Computed properties of ZrFe2OsB2 (Cmmm)

This crystal was built from ZrFe3B2 (P6/mmm; itself a constructed crystal) by replacing 33.3% of the Fe by Os in an ordered pattern.

How was it computed?
We optimised the atoms and lattice with plane-wave PBEsol in our DFT code, keeping the symmetry. We then ran the hybrid HSE06 (our DFT code) and r2SCAN (Quantum ESPRESSO) on the result. For comparison we relaxed it with the machine-learned potential MACE-MPA-0.

Computing times, on virtual CPUs of a shared AMD EPYC server
Method | k-points | One run
PBEsol (our DFT code) | 9×9×13 | 80 s on 1 CPU
r2SCAN (Quantum ESPRESSO) | 9×9×13 | not given
MS-B86bl (VASP) | 9×9×13 | not given
HSE06 (our DFT code) | 7×7×11 | 42 s on 8 CPUs
RPA@PBEsol (VASP) | n/a | not given
MACE-MPA-0 | n/a | under 1 s on 1 CPU
PBEsol+DMFT (w2dynamics) | 16×10×10 | not given
One run is the wall time to compute the 6-atom cell from scratch, at fixed geometry with those k-points, plus any analysis of its bands, orbitals and charges, which differs between methods. The RPA's time for a cell covers about twenty starts of its program, on the primitive cell and several k-meshes, which count as one run. DMFT's k-points and times are for primitive cells, which can have fewer atoms, and one run covers its bands and all the iterations of its loop.

A machine-learned potential finds that this structure, once disturbed, distorts and gains at least 26 meV per atom. HSE06 tends to make a metal's bands too wide and its moments too large, so a GGA is often nearer to measurement. The density of states is a broadened average over interpolated bands, and can be 20% or more from the value at the Fermi level itself. The spins were started parallel, and another order may lie lower.

Where are the atoms?
The crystal is orthorhombic (Cmmm). Its primitive cell in extended XYZ format, in Å:
6
Lattice="4.9301 0 0 -2.465 4.489 0 0 0 3.0164" pbc="T T T"
B 0 2.904 0
B 2.465 1.585 0
Os 2.465 0 1.508
Fe 1.233 2.244 1.508
Fe -1.233 2.244 1.508
Zr 0 0 0

What does the calculation predict?
Property | Method and value
Formation energy (eV/atom) | PBEsol gives −0.483, MACE-MPA-0 gives −0.451
Spin moment per atom (μB) | PBEsol gives 0.37, HSE06 gives 0.81, r2SCAN gives 0.62
Volume per atom (Å³) | PBEsol gives 11.13, MACE-MPA-0 gives 11.36
Bulk modulus (GPa) | MACE-MPA-0 gives 243
Density of states within 0.4 eV of E_F (states/eV per atom) | PBEsol gives 0.75, HSE06 gives 0.27, r2SCAN gives 0.59

It has no band gap in PBEsol, and the states at the Fermi level are mainly Fe d. It has none in HSE06 either. Dynamical mean-field theory (PBEsol+DMFT in w2dynamics; U = 6.6 eV and J = 0.82 eV on Fe d) describes the paramagnet at 600 K. Such results depend on U and J. The paramagnet is a Fermi liquid. It has a mass enhancement of 1.7 and no large unscreened d moment.

What is known of its stability?
At 0 K, PBEsol finds no imaginary vibration at the zone centre. The RPA's numerical error is about 5 meV per atom in a crystal with a clear gap and 15 in one without (40 in a magnetic metal), or at times three times that, so it doesn't resolve smaller differences. Its formation energies count from magnetic elements whose own energies can be 0.1 to 0.2 eV per atom off. In RPA@PBEsol (VASP), at the PBEsol geometry and so with some strain energy, this crystal's formation energy from the elements is −0.387 eV/atom.